Relaxed crystal structures

La2PtAs2 (P63/mmc), relaxed in r2SCAN+rVV10:
{"group": "P6_3/mmc", "cell": {"a": 4.359, "c": 15.28}, "sites": [["La", "4f", "1/3", "2/3", 0.6176], ["Pt", "2b", 0, 0, 0.25], ["As", "2a", 0, 0, 0], ["As", "2c", "1/3", "2/3", 0.25]]}

HfCu2As2 (P-3m1), relaxed in r2SCAN+rVV10:
{"group": "P-3m1", "cell": {"a": 3.904, "c": 6.317}, "sites": [["Hf", "1a", 0, 0, 0], ["Cu", "2d", "1/3", "2/3", 0.6328], ["As", "2d", "1/3", "2/3", 0.2439]]}

ZrCu2As2 (P-3m1), relaxed in r2SCAN+rVV10:
{"group": "P-3m1", "cell": {"a": 3.93, "c": 6.324}, "sites": [["Zr", "1a", 0, 0, 0], ["Cu", "2d", "1/3", "2/3", 0.6384], ["As", "2d", "1/3", "2/3", 0.2491]]}

ScCu2As2 (P-3m1), relaxed in r2SCAN+rVV10:
{"group": "P-3m1", "cell": {"a": 3.932, "c": 6.305}, "sites": [["Sc", "1a", 0, 0, 0], ["Cu", "2d", "1/3", "2/3", 0.6346], ["As", "2d", "1/3", "2/3", 0.2465]]}

TiCu2As2 (P-3m1), relaxed in r2SCAN+rVV10:
{"group": "P-3m1", "cell": {"a": 3.818, "c": 6.232}, "sites": [["Ti", "1a", 0, 0, 0], ["Cu", "2d", "1/3", "2/3", 0.6253], ["As", "2d", "1/3", "2/3", 0.2322]]}

Li2TiAs2 (P-3m1), relaxed in r2SCAN+rVV10:
{"group": "P-3m1", "cell": {"a": 3.833, "c": 6.642}, "sites": [["Ti", "1a", 0, 0, 0], ["Li", "2d", "1/3", "2/3", 0.6243], ["As", "2d", "1/3", "2/3", 0.2152]]}

ThCu2As2 (P-3m1), relaxed in r2SCAN+rVV10:
{"group": "P-3m1", "cell": {"a": 4.132, "c": 6.615}, "sites": [["Th", "1a", 0, 0, 0], ["Cu", "2d", "1/3", "2/3", 0.6446], ["As", "2d", "1/3", "2/3", 0.2679]]}

YCu2As2 (P-3m1), no spin, relaxed in r2SCAN+rVV10:
{"group": "P-3m1", "cell": {"a": 4.029, "c": 6.524}, "sites": [["Y", "1a", 0, 0, 0], ["Cu", "2d", "1/3", "2/3", 0.6385], ["As", "2d", "1/3", "2/3", 0.2636]]}

ThCu2As2 (Pnma), relaxed in r2SCAN+rVV10:
{"group": "Pnma", "cell": {"a": 9.221, "b": 3.986, "c": 10.085}, "sites": [["Th", "4c", 0.2473, 0.25, 0.1881], ["Cu", "4c", 0.4363, 0.25, 0.4525], ["Cu", "4c", 0.4419, 0.25, 0.9075], ["As", "4c", 0.0266, 0.25, 0.8154], ["As", "4c", 0.1783, 0.25, 0.4765]]}

PaCu2As2 (C2/m), relaxed in r2SCAN+rVV10:
{"group": "C2/m", "cell": {"a": 7.11, "b": 4.015, "c": 6.523, "beta": 94.98}, "sites": [["Pa", "2a", 0, 0, 0], ["Cu", "4i", 0.3047, 0, 0.6387], ["As", "4i", 0.3552, 0, 0.2644]]}

ZrCu2As2 (Pnma), relaxed in r2SCAN+rVV10:
{"group": "Pnma", "cell": {"a": 9.053, "b": 3.816, "c": 9.579}, "sites": [["Zr", "4c", 0.2442, 0.25, 0.2037], ["Cu", "4c", 0.4552, 0.25, 0.4369], ["Cu", "4c", 0.4328, 0.25, 0.9321], ["As", "4c", 0.0228, 0.25, 0.7983], ["As", "4c", 0.2028, 0.25, 0.5]]}

ZrCu2As2 (P63/mmc), relaxed in r2SCAN+rVV10:
{"group": "P6_3/mmc", "cell": {"a": 3.934, "c": 12.684}, "sites": [["Zr", "2b", 0, 0, 0.25], ["Cu", "4f", "1/3", "2/3", 0.9271], ["As", "4f", "1/3", "2/3", 0.1217]]}
